Relaxed structures from a DFT study of an O vacancy near the interface of SiO2 on 4H-SiC(11-20)

They can include metastable forms and reference structures, such as a clean host or a free molecule. Learned potentials proposed many of the starting structures, and made any amorphous part.

A periodic cell (C80H4O56Si106, charge +2), relaxed in r2SCAN:
246
Lattice="10.6618 0 0 0 10.0772 0 0.455 0.5969 26.1351" pbc="T T T"
C 8.113 2.124 0.513
Si 2.809 0.156 0.623
C 2.833 2.08 0.579
C 6.422 9.525 0.609
Si 8.124 0.219 0.712
Si 4.576 5.188 0.727
C 4.559 7.078 0.67
Si 6.351 7.629 0.665
Si 1.028 2.643 0.788
Si 6.336 2.727 0.77
C 0.941 4.535 0.779
C 6.342 4.598 0.813
Si 9.927 5.352 0.793
C 10.046 7.224 0.75
C 1.09 9.518 0.759
Si 1.17 7.674 0.908
Si 9.026 2.738 2.145
Si 0.13 0.179 2.232
Si 5.449 0.157 2.164
Si 3.704 2.674 2.191
C 3.687 4.557 2.239
C 7.269 7.114 2.221
Si 9.044 7.778 2.245
C 3.677 9.622 2.193
C 9.016 9.666 2.223
C 5.467 2.044 2.254
C 0.124 2.062 2.269
C 9.03 4.628 2.27
Si 1.915 5.168 2.296
Si 7.251 5.23 2.314
Si 3.72 7.719 2.266
C 1.984 7.039 2.38
C 2.796 2.068 3.739
C 8.135 2.097 3.719
C 6.357 9.624 3.722
Si 2.8 0.176 3.752
Si 8.127 0.205 3.76
Si 1.014 2.69 3.803
Si 6.353 2.691 3.786
C 1.017 4.571 3.821
C 6.349 4.581 3.814
Si 4.579 5.207 3.788
Si 9.911 5.222 3.813
C 4.612 7.107 3.782
C 9.914 7.124 3.789
Si 1.034 7.729 3.834
Si 6.378 7.741 3.77
C 1.027 9.617 3.767
Si 0.131 0.179 5.313
Si 5.462 0.178 5.287
C 0.127 2.069 5.329
C 5.463 2.071 5.315
Si 3.685 2.694 5.295
Si 9.016 2.705 5.295
C 3.686 4.584 5.319
C 9.017 4.591 5.334
Si 1.912 5.214 5.345
Si 7.241 5.219 5.34
C 7.25 7.115 5.313
Si 3.696 7.735 5.316
Si 9.02 7.746 5.322
C 3.687 9.623 5.294
C 9.011 9.636 5.3
C 1.919 7.109 5.355
Si 2.794 0.181 6.839
Si 8.123 0.186 6.842
C 2.792 2.075 6.836
C 8.123 2.08 6.839
C 4.58 7.113 6.848
Si 6.354 7.741 6.846
C 6.347 9.629 6.835
Si 1.015 2.699 6.866
Si 6.346 2.7 6.856
C 1.018 4.587 6.876
C 6.349 4.589 6.87
Si 4.575 5.218 6.857
Si 9.906 5.223 6.866
C 9.909 7.119 6.86
Si 1.023 7.741 6.874
C 1.016 9.628 6.855
C 5.454 2.078 8.397
C 10.782 2.08 8.409
Si 3.676 2.7 8.376
Si 9.008 2.705 8.386
C 3.683 4.588 8.395
C 9.014 4.593 8.398
Si 1.909 5.222 8.407
Si 7.24 5.224 8.399
C 1.912 7.118 8.407
C 7.243 7.119 8.387
Si 3.687 7.74 8.378
Si 9.017 7.745 8.391
C 3.678 9.628 8.382
C 9.007 9.634 8.386
Si 5.454 10.261 8.378
Si 10.784 10.264 8.393
C 2.78 2.075 9.91
C 8.112 2.082 9.93
Si 1.006 2.707 9.949
Si 6.337 2.704 9.938
C 6.351 4.593 9.943
Si 4.575 5.22 9.926
Si 9.907 5.226 9.925
C 4.581 7.114 9.908
C 9.912 7.121 9.932
Si 1.021 7.747 9.933
Si 6.355 7.746 9.914
C 1.004 9.638 9.94
C 6.337 9.634 9.927
Si 2.782 10.26 9.918
Si 8.114 10.265 9.919
C 1.019 4.594 9.951
Si 3.658 2.698 11.435
Si 3.69 7.733 11.426
C 5.434 2.086 11.489
C 10.762 2.099 11.517
Si 8.993 2.711 11.463
C 3.684 4.581 11.467
C 9.022 4.598 11.466
Si 1.917 5.229 11.479
Si 7.246 5.226 11.468
C 1.916 7.123 11.469
C 7.268 7.123 11.453
Si 9.037 7.756 11.462
C 3.666 9.622 11.466
C 8.995 9.641 11.464
Si 5.43 10.273 11.457
Si 10.771 10.279 11.476
C 2.724 2.055 12.925
C 4.635 7.057 12.909
Si 6.364 7.766 12.944
C 8.07 2.069 13.005
Si 6.317 2.708 13.039
C 6.363 4.592 13.037
Si 4.581 5.179 13
Si 9.935 5.25 12.972
C 9.937 7.133 13.022
Si 1.054 7.767 13.005
C 0.985 9.642 13.026
C 6.291 9.653 13.004
Si 2.751 10.255 12.992
Si 8.072 10.251 12.988
Si 1.006 2.744 13.058
C 1.065 4.642 13.061
Si 3.549 2.617 14.444
Si 8.959 2.751 14.446
Si 3.83 7.704 14.387
C 9.019 4.634 14.493
Si 7.268 5.319 14.504
C 2.053 7.229 14.534
C 7.247 7.185 14.509
Si 9.007 7.735 14.531
C 3.708 9.544 14.496
C 8.972 9.586 14.481
Si 10.682 10.246 14.518
C 5.342 2.07 14.578
C 10.708 2.065 14.588
C 3.705 4.525 14.593
Si 1.97 5.346 14.598
Si 5.431 10.257 14.583
H 8.477 9.973 15.38
H 2.866 2.112 15.653
O 0.942 5.11 15.846
O 4.722 7.286 15.754
O 3.039 9.496 15.831
O 5.482 2.743 15.884
O 6.415 5.073 15.894
Si 9.995 5.344 15.913
O 9.638 6.954 15.903
Si 6.244 7.853 15.906
Si 1.757 8.435 15.929
O 0.532 9.491 15.891
O 6.174 9.492 15.869
O 8.448 2.367 15.987
O 0.343 2.485 15.99
Si 4.97 4.324 15.969
Si 9.692 2.85 16.931
O 9.583 4.47 17.242
O 1.612 7.609 17.333
O 4.321 4.662 17.415
O 6.816 7.563 17.49
O 9.74 2.097 18.332
Si 7.657 7.656 18.792
Si 4.545 4.266 18.941
Si 1.687 7.66 18.905
O 9.044 8.385 18.863
O 4.065 2.753 19.202
O 3.299 7.894 19.236
O 6.107 4.369 19.329
O 0.853 8.916 19.52
O 3.781 10.406 19.606
O 1.356 6.358 19.796
Si 9.282 2.045 19.862
O 3.697 5.21 19.923
O 7.746 2.466 20.076
Si 9.997 9.094 20.052
Si 3.354 1.785 20.234
O 7.056 7.228 20.175
Si 3.9 8.976 20.169
O 9.489 0.501 20.269
O 1.757 1.93 20.273
Si 6.885 3.717 20.597
O 10.148 3.001 20.818
Si 2.409 5.599 20.799
O 7.773 4.939 21.19
Si 0.985 2.863 21.37
O 1.676 4.327 21.421
O 9.799 8.348 21.439
O 4.59 8.599 21.505
Si 7.156 6.349 21.627
O 5.858 3.294 21.742
O 3.82 1.774 21.759
O 2.974 6.586 21.977
O 5.628 6.298 22.143
Si 4.367 7.24 22.484
Si 5.075 2.238 22.679
O 8.084 7.036 22.716
O 1.064 2.204 22.84
Si 9.011 8.361 22.867
O 5.962 0.941 22.957
O 8.032 9.607 23.091
Si 7.24 0.679 23.937
O 8.105 2.049 23.914
O 4.385 7.823 23.948
O 4.556 2.929 24.014
O 10.074 3.756 24.013
O 10.145 8.257 23.996
Si 0.88 3.106 24.192
O 2.246 3.998 24.32
O 7.621 4.583 24.408
Si 8.674 3.322 24.754
Si 3.654 3.664 25.137
Si 3.955 8.341 25.433
Si 10.304 8.982 25.44
O 6.488 10.467 25.362
O 4.328 5.102 25.521
Si 7.78 5.793 25.52
O 7.456 7.418 25.455
O 0.963 9.963 25.532
O 3.876 9.979 25.472
O 9.139 10.114 25.507
O 0.761 2.453 25.659
H 6.026 2.89 25.733
O 9.392 5.638 25.678
O 2.463 7.74 25.713
H 1.924 5.529 26.045

A periodic cell (C80H4O56Si106), relaxed in r2SCAN:
246
Lattice="10.6618 0 0 0 10.0772 0 0.455 0.5969 26.1351" pbc="T T T"
C 8.109 2.122 0.52
Si 2.807 0.154 0.61
C 2.833 2.082 0.573
C 6.416 9.527 0.614
Si 8.118 0.22 0.711
Si 4.572 5.198 0.729
C 4.553 7.084 0.674
C 10.045 7.226 0.742
Si 6.343 7.632 0.665
Si 1.025 2.638 0.761
Si 6.335 2.73 0.768
C 0.934 4.534 0.773
C 6.337 4.602 0.81
Si 9.921 5.356 0.781
C 1.085 9.518 0.751
Si 1.168 7.674 0.893
Si 9.023 2.736 2.133
Si 0.124 0.178 2.22
Si 5.447 0.157 2.161
Si 3.699 2.674 2.181
C 3.684 4.557 2.243
C 7.268 7.115 2.224
Si 9.043 7.778 2.235
C 3.672 9.624 2.192
C 9.012 9.666 2.228
C 5.463 2.045 2.256
C 0.122 2.062 2.256
C 9.026 4.627 2.265
Si 1.911 5.168 2.286
Si 7.248 5.231 2.305
Si 3.716 7.72 2.256
C 1.98 7.039 2.375
Si 2.797 0.175 3.745
C 2.792 2.067 3.736
C 8.133 2.096 3.717
C 6.354 9.623 3.724
Si 8.125 0.203 3.757
Si 1.011 2.687 3.791
Si 6.35 2.69 3.781
C 1.014 4.569 3.816
C 6.347 4.58 3.811
Si 4.575 5.206 3.784
Si 9.907 5.221 3.805
C 4.608 7.106 3.78
C 9.911 7.122 3.785
Si 1.032 7.727 3.825
Si 6.376 7.739 3.766
C 1.024 9.616 3.762
Si 0.129 0.176 5.307
Si 5.46 0.175 5.284
C 0.125 2.067 5.322
C 5.46 2.068 5.314
Si 3.681 2.691 5.29
Si 9.014 2.701 5.29
C 3.683 4.581 5.318
C 9.015 4.588 5.33
Si 1.909 5.211 5.338
Si 7.239 5.216 5.335
C 7.249 7.113 5.312
Si 3.695 7.732 5.311
Si 9.019 7.742 5.318
C 3.684 9.621 5.29
C 9.009 9.633 5.3
C 1.917 7.107 5.35
Si 2.793 0.176 6.835
Si 8.122 0.181 6.84
C 2.79 2.07 6.831
C 8.121 2.076 6.836
C 4.579 7.109 6.845
Si 6.353 7.736 6.846
C 1.015 9.624 6.85
C 6.346 9.625 6.832
Si 1.012 2.695 6.86
Si 6.344 2.695 6.854
C 1.017 4.583 6.871
C 6.348 4.585 6.867
Si 4.573 5.214 6.855
Si 9.905 5.218 6.863
C 9.908 7.115 6.857
Si 1.023 7.736 6.871
C 5.453 2.073 8.393
C 10.781 2.075 8.402
Si 3.674 2.694 8.374
Si 9.006 2.699 8.385
C 3.683 4.583 8.391
C 9.014 4.588 8.394
Si 1.908 5.216 8.405
Si 7.239 5.218 8.399
C 1.911 7.112 8.402
C 7.242 7.113 8.385
Si 3.687 7.734 8.378
Si 9.017 7.739 8.391
C 3.677 9.622 8.377
C 9.006 9.628 8.382
Si 5.454 10.255 8.377
Si 10.783 10.258 8.39
C 2.779 2.068 9.903
C 8.111 2.075 9.925
Si 1.005 2.699 9.948
Si 6.336 2.698 9.939
C 1.02 4.586 9.945
C 6.352 4.587 9.938
Si 4.575 5.214 9.928
Si 9.907 5.219 9.927
C 4.581 7.108 9.903
C 9.911 7.114 9.928
Si 1.022 7.739 9.936
Si 6.356 7.738 9.921
C 1.003 9.631 9.933
C 6.337 9.627 9.92
Si 2.782 10.252 9.917
Si 8.114 10.257 9.921
Si 3.659 2.691 11.435
Si 3.692 7.724 11.43
C 5.436 2.078 11.483
C 10.762 2.09 11.508
Si 8.993 2.702 11.465
C 3.686 4.573 11.462
C 9.024 4.59 11.462
Si 1.918 5.22 11.481
Si 7.246 5.219 11.471
C 1.916 7.114 11.466
C 7.267 7.116 11.454
Si 9.037 7.746 11.468
C 3.667 9.614 11.456
C 8.995 9.633 11.46
Si 5.432 10.263 11.458
Si 10.77 10.268 11.477
C 2.725 2.046 12.912
C 4.634 7.049 12.901
C 8.073 2.059 13
Si 6.32 2.702 13.042
C 6.367 4.585 13.027
Si 4.585 5.172 13.005
Si 9.937 5.241 12.979
C 9.934 7.124 13.018
Si 1.055 7.754 13.018
Si 6.369 7.753 12.969
C 0.984 9.628 13.013
C 6.292 9.643 12.993
Si 2.749 10.244 12.99
Si 8.071 10.239 12.994
Si 1.008 2.734 13.056
C 1.068 4.632 13.053
Si 3.553 2.607 14.439
Si 8.967 2.739 14.447
Si 3.832 7.694 14.393
C 9.023 4.621 14.49
Si 7.274 5.317 14.508
C 2.054 7.218 14.537
C 7.237 7.179 14.531
Si 8.998 7.715 14.545
C 3.7 9.536 14.481
C 8.973 9.57 14.478
Si 10.686 10.223 14.519
C 10.715 2.044 14.574
C 5.34 2.055 14.566
C 3.71 4.511 14.585
Si 1.978 5.338 14.603
Si 5.427 10.238 14.582
H 8.481 9.951 15.381
H 2.857 2.093 15.633
O 4.718 7.27 15.73
O 0.948 5.076 15.835
O 3.04 9.492 15.809
O 6.168 9.488 15.841
O 5.454 2.712 15.88
O 6.428 5.017 15.873
Si 10.001 5.318 15.931
O 9.669 6.93 15.879
O 0.543 9.466 15.876
O 8.464 2.334 15.974
O 0.357 2.446 15.97
Si 4.973 4.306 15.98
Si 6.237 7.845 16.003
Si 1.773 8.412 15.974
Si 9.713 2.794 16.936
O 9.607 4.409 17.23
O 4.334 4.671 17.404
O 1.66 7.596 17.361
O 6.723 7.558 17.523
O 9.779 2.019 18.315
Si 7.762 7.325 18.774
O 8.718 8.656 18.902
Si 4.542 4.324 18.955
Si 1.657 7.765 18.963
O 4.002 2.839 19.204
O 6.101 4.385 19.344
O 3.184 8.15 19.334
O 0.618 8.928 19.375
O 1.351 6.434 19.85
O 4.085 10.478 19.791
Si 9.328 2.072 19.861
O 3.718 5.341 19.872
O 7.802 2.537 20.007
Si 9.809 9.144 20.001
Si 3.414 1.79 20.247
O 6.999 7.24 20.238
O 1.796 1.888 20.251
O 9.535 0.59 20.413
Si 3.6 9.133 20.549
Si 6.938 3.757 20.582
O 10.22 3.089 20.732
Si 2.438 5.663 20.793
O 7.814 4.949 21.218
Si 1.046 2.878 21.299
O 1.759 4.327 21.367
O 9.714 8.368 21.407
O 4.761 8.463 21.454
Si 7.144 6.365 21.611
O 3.759 2.017 21.808
O 5.97 3.265 21.756
O 3.016 6.537 22.045
O 5.664 6.177 22.266
Si 4.441 7.214 22.456
Si 5.08 2.304 22.673
O 1.042 2.24 22.797
O 8.069 7.01 22.77
Si 8.966 8.351 22.832
O 5.88 0.951 22.992
O 7.981 9.589 23.135
Si 7.178 0.67 23.921
O 8.072 2.028 23.932
O 4.625 2.998 24.045
O 10.057 3.75 24.031
O 4.414 7.8 23.954
O 10.117 8.273 23.975
Si 0.873 3.105 24.154
O 2.241 3.996 24.322
O 7.605 4.563 24.428
Si 8.655 3.303 24.741
Si 3.655 3.684 25.121
Si 3.961 8.329 25.398
Si 10.3 8.98 25.408
O 6.468 10.473 25.381
O 4.296 5.123 25.548
Si 7.772 5.797 25.5
O 7.451 7.422 25.472
O 0.971 9.95 25.523
O 3.87 9.971 25.474
O 9.152 10.12 25.528
O 0.767 2.446 25.635
H 6.022 2.882 25.744
O 9.383 5.649 25.675
O 2.467 7.733 25.716
H 1.915 5.531 26.039

A periodic cell (C80H4O56Si106), relaxed in r2SCAN:
246
Lattice="10.6618 0 0 0 10.0772 0 0.455 0.5969 26.1351" pbc="T T T"
C 8.111 2.117 0.519
Si 2.803 0.164 0.615
C 2.829 2.087 0.574
C 6.42 9.524 0.627
Si 8.121 0.214 0.715
Si 4.574 5.198 0.719
C 4.553 7.086 0.661
C 10.046 7.225 0.738
Si 6.345 7.628 0.667
Si 1.023 2.639 0.752
Si 6.335 2.728 0.763
C 0.935 4.536 0.77
C 6.34 4.601 0.809
Si 9.922 5.355 0.778
C 1.083 9.52 0.75
Si 1.171 7.676 0.888
Si 9.023 2.735 2.132
Si 0.126 0.178 2.22
Si 5.447 0.157 2.164
Si 3.699 2.676 2.179
C 3.686 4.56 2.237
C 7.269 7.112 2.225
Si 3.717 7.721 2.25
Si 9.045 7.776 2.233
C 3.672 9.625 2.192
C 9.015 9.663 2.229
C 5.464 2.045 2.254
C 0.122 2.062 2.25
C 9.028 4.626 2.263
Si 1.911 5.169 2.283
Si 7.249 5.229 2.304
C 1.98 7.04 2.371
Si 2.799 0.175 3.745
C 2.794 2.067 3.735
C 8.134 2.095 3.717
C 6.355 9.623 3.727
Si 8.126 0.201 3.758
Si 1.012 2.687 3.787
Si 6.35 2.689 3.78
C 1.016 4.568 3.814
C 6.348 4.579 3.811
Si 4.576 5.206 3.781
Si 9.909 5.219 3.803
C 4.609 7.107 3.776
C 9.913 7.121 3.784
Si 1.034 7.726 3.823
Si 6.377 7.738 3.767
C 1.026 9.616 3.762
Si 0.131 0.175 5.307
Si 5.462 0.174 5.286
C 0.127 2.066 5.32
C 5.462 2.067 5.314
Si 3.683 2.69 5.289
Si 9.015 2.7 5.29
C 3.685 4.581 5.316
C 9.016 4.587 5.33
Si 1.91 5.21 5.337
Si 7.24 5.215 5.335
C 1.918 7.106 5.349
C 7.25 7.112 5.313
Si 3.696 7.731 5.309
Si 9.021 7.741 5.317
C 3.686 9.62 5.291
C 9.011 9.632 5.3
Si 2.795 0.175 6.836
Si 8.124 0.18 6.841
C 2.792 2.07 6.832
C 8.123 2.074 6.836
C 4.58 7.108 6.844
Si 6.355 7.735 6.847
C 6.347 9.623 6.834
Si 1.014 2.694 6.86
Si 6.345 2.694 6.855
C 1.019 4.582 6.871
C 6.35 4.584 6.867
Si 4.575 5.213 6.855
Si 9.906 5.217 6.863
C 9.909 7.114 6.857
Si 1.024 7.735 6.871
C 1.016 9.623 6.85
C 5.454 2.071 8.394
C 10.783 2.073 8.404
Si 3.676 2.693 8.375
Si 9.008 2.698 8.385
C 3.685 4.582 8.392
C 9.016 4.586 8.395
Si 1.909 5.215 8.406
Si 7.24 5.216 8.4
C 1.912 7.111 8.403
C 7.244 7.112 8.388
Si 3.689 7.732 8.378
Si 9.018 7.737 8.393
C 3.679 9.621 8.377
C 9.008 9.627 8.383
Si 5.455 10.253 8.379
Si 10.785 10.257 8.392
C 2.781 2.067 9.905
C 8.113 2.074 9.926
Si 6.338 2.696 9.94
C 1.022 4.585 9.947
C 6.353 4.585 9.94
Si 4.577 5.212 9.93
Si 9.909 5.217 9.929
C 4.582 7.106 9.904
C 9.913 7.113 9.93
Si 1.023 7.738 9.937
Si 6.358 7.736 9.924
C 1.005 9.63 9.935
C 6.339 9.626 9.923
Si 2.784 10.251 9.918
Si 8.116 10.255 9.922
Si 1.007 2.698 9.951
Si 3.66 2.689 11.438
Si 3.693 7.722 11.432
C 5.437 2.076 11.485
C 10.765 2.089 11.512
Si 8.995 2.7 11.466
C 3.687 4.571 11.467
C 9.026 4.588 11.464
Si 1.92 5.218 11.485
Si 7.248 5.217 11.474
C 1.917 7.113 11.468
C 7.269 7.114 11.459
Si 9.039 7.744 11.471
C 3.669 9.612 11.457
C 8.997 9.631 11.461
Si 5.435 10.26 11.46
Si 10.772 10.267 11.479
C 2.725 2.045 12.916
C 4.637 7.045 12.904
C 8.075 2.057 12.998
Si 6.322 2.699 13.043
C 6.369 4.583 13.031
Si 4.587 5.168 13.012
Si 9.938 5.24 12.983
C 9.934 7.123 13.022
Si 6.371 7.749 12.975
Si 1.055 7.752 13.021
C 0.985 9.628 13.016
C 6.296 9.639 12.996
Si 2.751 10.243 12.989
Si 8.075 10.236 12.997
Si 1.008 2.733 13.063
C 1.07 4.631 13.059
Si 3.555 2.604 14.442
Si 8.965 2.738 14.446
Si 3.83 7.692 14.39
C 9.025 4.62 14.492
Si 7.275 5.313 14.515
C 2.055 7.217 14.539
C 7.237 7.177 14.545
C 3.705 9.534 14.476
C 8.975 9.568 14.483
Si 10.688 10.221 14.524
C 5.343 2.05 14.566
C 10.712 2.042 14.584
C 3.714 4.507 14.598
Si 1.979 5.336 14.611
Si 9.002 7.712 14.556
Si 5.43 10.235 14.579
H 8.483 9.952 15.384
H 2.859 2.089 15.637
O 4.71 7.269 15.733
O 0.949 5.068 15.842
O 3.048 9.5 15.803
O 5.465 2.699 15.881
O 6.428 5.014 15.879
Si 10.002 5.314 15.936
O 9.678 6.925 15.883
O 0.55 9.464 15.878
O 6.159 9.487 15.852
O 8.444 2.336 15.965
O 0.336 2.441 15.987
Si 4.981 4.29 15.995
Si 6.23 7.839 16.011
Si 1.784 8.415 15.975
Si 9.682 2.79 16.943
O 9.595 4.408 17.235
O 4.363 4.623 17.432
O 1.718 7.612 17.364
O 6.702 7.555 17.541
O 9.697 2.002 18.316
Si 4.592 4.317 18.992
Si 1.657 7.832 18.967
Si 6.814 8.164 19.067
O 8.254 8.98 19.124
O 0.351 8.764 19.231
O 3.924 2.911 19.337
O 6.164 4.266 19.337
O 3.143 8.371 19.322
O 4.337 0.46 19.675
O 1.464 6.473 19.84
Si 4.583 8.947 19.837
Si 9.386 2.069 19.897
O 3.878 5.469 19.86
Si 9.636 9.158 19.995
O 7.854 2.461 20.165
O 7.041 7.061 20.238
O 1.848 1.728 20.262
Si 3.475 1.683 20.254
O 9.696 0.614 20.473
O 10.339 3.126 20.647
Si 6.929 3.678 20.64
Si 2.543 5.676 20.759
Si 1.15 2.841 21.237
O 1.936 4.261 21.233
O 7.771 4.859 21.333
O 9.624 8.34 21.381
O 4.679 8.528 21.409
O 5.86 3.214 21.735
Si 7.135 6.301 21.665
O 3.755 1.791 21.841
O 3.019 6.545 22.049
O 5.64 6.234 22.294
Si 4.416 7.291 22.42
Si 5.045 2.216 22.688
O 1.078 2.281 22.765
O 8.075 6.962 22.805
Si 8.956 8.315 22.842
O 5.915 0.914 23.009
O 7.976 9.552 23.154
Si 7.204 0.651 23.943
O 8.094 2.011 23.934
O 4.396 7.886 23.916
O 4.584 2.939 24.042
O 10.057 3.749 24.016
O 10.131 8.27 23.963
Si 0.883 3.122 24.131
O 2.242 4.023 24.317
O 7.606 4.549 24.434
Si 8.665 3.295 24.74
Si 3.651 3.68 25.114
Si 3.96 8.352 25.385
Si 10.302 8.975 25.402
O 6.475 10.475 25.398
O 4.314 5.112 25.533
Si 7.775 5.792 25.498
O 7.459 7.419 25.476
O 0.966 9.954 25.523
O 3.872 9.992 25.479
O 9.145 10.108 25.527
O 0.777 2.455 25.612
H 6.02 2.881 25.739
O 9.387 5.643 25.671
O 2.472 7.744 25.709
H 1.915 5.533 26.035

A periodic cell (C80H4O56Si106, charge +2), relaxed in HSE06:
246
Lattice="10.6618 0 0 0 10.0772 0 0.455 0.5969 26.1351" pbc="T T T"
C 8.117 2.121 0.538
Si 2.805 0.144 0.639
C 2.838 2.07 0.593
C 6.42 9.522 0.618
Si 8.122 0.213 0.734
C 4.558 7.069 0.685
Si 6.351 7.621 0.683
Si 1.035 2.638 0.804
Si 6.34 2.724 0.791
C 0.945 4.53 0.8
C 6.343 4.592 0.84
Si 4.579 5.182 0.751
Si 9.93 5.346 0.819
C 10.046 7.217 0.768
C 1.082 9.512 0.766
Si 1.168 7.668 0.93
Si 5.451 0.148 2.174
Si 0.131 0.172 2.244
Si 3.706 2.664 2.204
Si 9.028 2.731 2.162
C 7.272 7.108 2.236
C 3.677 9.614 2.205
C 9.018 9.66 2.239
C 5.468 2.035 2.268
C 0.125 2.055 2.281
C 3.689 4.548 2.257
C 9.031 4.62 2.29
Si 1.917 5.16 2.313
Si 7.255 5.224 2.335
Si 3.722 7.712 2.279
Si 9.045 7.772 2.262
C 1.988 7.03 2.397
C 2.796 2.06 3.748
C 8.135 2.09 3.73
C 6.358 9.618 3.731
Si 2.801 0.169 3.761
Si 8.127 0.198 3.771
Si 1.015 2.682 3.813
Si 6.354 2.683 3.797
C 1.019 4.563 3.834
C 6.351 4.573 3.828
Si 4.581 5.2 3.8
Si 9.914 5.216 3.827
C 4.615 7.099 3.791
C 9.917 7.117 3.8
Si 1.036 7.722 3.846
Si 6.38 7.735 3.781
C 1.029 9.61 3.776
Si 0.131 0.173 5.319
Si 5.463 0.172 5.292
C 0.127 2.062 5.336
C 5.462 2.063 5.322
Si 3.685 2.687 5.3
Si 9.017 2.698 5.302
C 3.687 4.577 5.327
C 9.018 4.584 5.343
Si 7.244 5.213 5.349
C 7.254 7.108 5.32
Si 3.699 7.728 5.321
Si 9.023 7.739 5.33
C 3.688 9.616 5.299
C 9.013 9.629 5.307
Si 1.915 5.208 5.353
C 1.923 7.102 5.362
Si 2.795 0.175 6.84
Si 8.123 0.18 6.844
C 2.792 2.068 6.837
C 8.122 2.073 6.842
Si 6.357 7.735 6.849
C 6.349 9.622 6.836
Si 1.015 2.693 6.868
Si 6.347 2.693 6.859
C 1.02 4.581 6.88
C 6.351 4.582 6.874
Si 4.578 5.213 6.86
Si 9.91 5.217 6.87
C 4.585 7.107 6.85
C 9.913 7.113 6.863
Si 1.026 7.735 6.877
C 1.018 9.622 6.857
C 5.453 2.072 8.395
C 10.782 2.074 8.408
Si 3.676 2.694 8.373
Si 9.008 2.7 8.385
C 3.685 4.583 8.393
C 9.016 4.587 8.398
Si 1.912 5.217 8.406
Si 7.243 5.218 8.399
C 1.916 7.112 8.406
C 7.247 7.113 8.385
Si 3.69 7.734 8.376
Si 9.02 7.74 8.389
C 3.68 9.622 8.38
C 9.009 9.628 8.383
Si 5.455 10.256 8.375
Si 10.785 10.259 8.39
C 2.779 2.07 9.902
C 8.111 2.077 9.925
Si 1.006 2.701 9.944
Si 6.337 2.7 9.932
C 1.021 4.588 9.946
C 6.353 4.588 9.938
Si 4.578 5.216 9.921
Si 9.91 5.221 9.92
C 4.586 7.109 9.902
C 9.917 7.116 9.926
Si 1.024 7.743 9.927
Si 6.358 7.741 9.908
C 1.006 9.633 9.934
C 6.339 9.629 9.92
Si 2.783 10.255 9.911
Si 8.115 10.261 9.912
Si 3.659 2.695 11.424
C 7.273 7.119 11.443
Si 3.693 7.73 11.415
Si 5.431 10.269 11.445
C 5.434 2.082 11.478
C 10.761 2.095 11.508
Si 8.993 2.706 11.454
C 3.686 4.577 11.457
C 9.024 4.594 11.456
Si 1.92 5.225 11.469
Si 7.249 5.222 11.459
C 1.92 7.119 11.459
Si 9.041 7.752 11.451
C 3.668 9.618 11.455
C 8.998 9.637 11.453
Si 10.772 10.275 11.465
C 2.723 2.052 12.909
C 4.64 7.053 12.893
Si 6.368 7.764 12.93
C 8.071 2.066 12.995
Si 1.005 2.74 13.044
Si 6.317 2.704 13.024
C 1.067 4.639 13.047
C 6.365 4.588 13.023
Si 4.585 5.176 12.986
Si 9.938 5.247 12.957
C 9.943 7.13 13.006
Si 1.059 7.765 12.992
C 0.988 9.639 13.01
C 6.292 9.651 12.989
Si 8.073 10.248 12.973
Si 2.753 10.252 12.977
Si 3.553 2.617 14.421
Si 8.966 2.749 14.432
Si 3.835 7.707 14.367
C 9.021 4.634 14.475
Si 7.27 5.319 14.486
C 2.06 7.23 14.518
C 7.25 7.185 14.493
Si 9.011 7.733 14.51
C 3.704 9.547 14.485
C 8.974 9.584 14.463
Si 10.683 10.246 14.498
C 5.344 2.072 14.561
C 10.714 2.067 14.578
C 3.708 4.524 14.572
Si 1.975 5.347 14.577
Si 5.429 10.257 14.561
H 8.479 9.97 15.361
H 2.877 2.118 15.636
O 4.724 7.294 15.733
O 5.489 2.742 15.847
O 0.947 5.118 15.823
O 3.04 9.5 15.797
O 6.176 9.496 15.843
Si 4.975 4.319 15.944
O 6.412 5.075 15.871
Si 10.002 5.349 15.886
O 9.643 6.954 15.876
Si 6.244 7.86 15.884
Si 1.762 8.44 15.91
O 0.536 9.489 15.866
O 8.467 2.371 15.977
O 0.351 2.493 15.955
Si 9.714 2.864 16.908
O 9.596 4.48 17.215
O 1.628 7.634 17.325
O 4.323 4.645 17.389
O 6.812 7.578 17.47
O 9.784 2.133 18.318
Si 7.626 7.661 18.784
Si 4.519 4.277 18.922
Si 1.669 7.69 18.897
O 9.036 8.327 18.878
O 4.047 2.766 19.196
O 6.069 4.399 19.338
O 3.271 7.93 19.256
O 0.821 8.941 19.493
O 3.817 10.426 19.633
Si 9.273 2.055 19.828
O 1.329 6.394 19.792
O 3.647 5.224 19.876
O 7.752 2.529 20.016
Si 9.97 9.101 20.036
O 9.398 0.491 20.184
Si 3.368 1.802 20.248
O 6.993 7.27 20.16
Si 3.887 8.995 20.193
O 1.772 1.922 20.302
Si 6.884 3.753 20.581
O 10.143 2.95 20.833
Si 2.379 5.612 20.777
O 7.759 4.992 21.155
Si 0.983 2.861 21.378
O 1.641 4.34 21.391
O 9.819 8.415 21.458
O 4.543 8.61 21.537
Si 7.131 6.391 21.608
O 3.849 1.818 21.764
O 5.907 3.302 21.755
O 2.962 6.57 21.968
O 5.615 6.322 22.146
Si 4.338 7.238 22.494
Si 5.1 2.266 22.693
O 8.075 7.081 22.677
O 1.076 2.229 22.855
Si 9.012 8.391 22.872
O 5.971 0.965 22.991
O 8.034 9.63 23.116
Si 7.246 0.694 23.969
O 8.116 2.055 23.955
O 4.569 2.959 24.02
O 10.08 3.758 24.042
O 4.35 7.8 23.965
O 10.131 8.261 24.012
Si 0.888 3.117 24.211
O 2.253 4.004 24.346
O 7.63 4.582 24.441
Si 8.685 3.327 24.79
Si 3.661 3.665 25.155
O 6.497 10.471 25.391
O 7.456 7.404 25.48
Si 3.945 8.329 25.452
Si 10.299 8.976 25.46
O 3.873 9.964 25.492
O 9.136 10.107 25.532
O 4.331 5.097 25.55
Si 7.784 5.785 25.553
O 0.956 9.956 25.562
O 0.772 2.453 25.672
H 6.029 2.894 25.75
O 9.394 5.625 25.71
O 2.455 7.734 25.738
H 1.924 5.526 26.065
